Relaxed crystal structures

Zr4SiC2 (Cmcm), relaxed in r2SCAN+rVV10:
{"group": "Cmcm", "cell": {"a": 3.439, "b": 11.217, "c": 11.679}, "sites": [["Zr", "4a", 0, 0, 0], ["Zr", "4c", 0, 0.4284, 0.25], ["Zr", "8f", 0, 0.2647, 0.609], ["Si", "4c", 0, 0.108, 0.25], ["C", "8f", 0, 0.3637, 0.0612]]}

Zr4GeC2 (Cmcm), relaxed in r2SCAN+rVV10:
{"group": "Cmcm", "cell": {"a": 3.454, "b": 11.244, "c": 11.725}, "sites": [["Zr", "4a", 0, 0, 0], ["Zr", "4c", 0, 0.4264, 0.25], ["Zr", "8f", 0, 0.2637, 0.608], ["Ge", "4c", 0, 0.1084, 0.25], ["C", "8f", 0, 0.3639, 0.0612]]}

Hf4SiC2 (Cmcm), relaxed in r2SCAN+rVV10:
{"group": "Cmcm", "cell": {"a": 3.37, "b": 11.063, "c": 11.498}, "sites": [["Hf", "4a", 0, 0, 0], ["Hf", "4c", 0, 0.4266, 0.25], ["Hf", "8f", 0, 0.2643, 0.6092], ["Si", "4c", 0, 0.1082, 0.25], ["C", "8f", 0, 0.3641, 0.0611]]}

Hf4GeC2 (Cmcm), relaxed in r2SCAN+rVV10:
{"group": "Cmcm", "cell": {"a": 3.388, "b": 11.101, "c": 11.535}, "sites": [["Hf", "4a", 0, 0, 0], ["Hf", "4c", 0, 0.4246, 0.25], ["Hf", "8f", 0, 0.263, 0.6083], ["Ge", "4c", 0, 0.1082, 0.25], ["C", "8f", 0, 0.3644, 0.061]]}

Ti4SiC2 (Cmcm), relaxed in r2SCAN+rVV10:
{"group": "Cmcm", "cell": {"a": 3.135, "b": 10.368, "c": 10.878}, "sites": [["Ti", "4a", 0, 0, 0], ["Ti", "4c", 0, 0.4197, 0.25], ["Ti", "8f", 0, 0.2624, 0.6063], ["Si", "4c", 0, 0.1097, 0.25], ["C", "8f", 0, 0.365, 0.0606]]}

Zr4PbC2 (Cmcm), relaxed in r2SCAN+rVV10:
{"group": "Cmcm", "cell": {"a": 3.472, "b": 11.582, "c": 12.175}, "sites": [["Zr", "4a", 0, 0, 0], ["Zr", "4c", 0, 0.4085, 0.25], ["Zr", "8f", 0, 0.2577, 0.6008], ["Pb", "4c", 0, 0.1082, 0.25], ["C", "8f", 0, 0.3652, 0.0601]]}

Y4SiC2 (Cmcm), relaxed in r2SCAN+rVV10:
{"group": "Cmcm", "cell": {"a": 3.704, "b": 12.239, "c": 12.528}, "sites": [["Y", "4a", 0, 0, 0], ["Y", "4c", 0, 0.4335, 0.25], ["Y", "8f", 0, 0.2656, 0.6067], ["Si", "4c", 0, 0.1117, 0.25], ["C", "8f", 0, 0.3641, 0.0606]]}
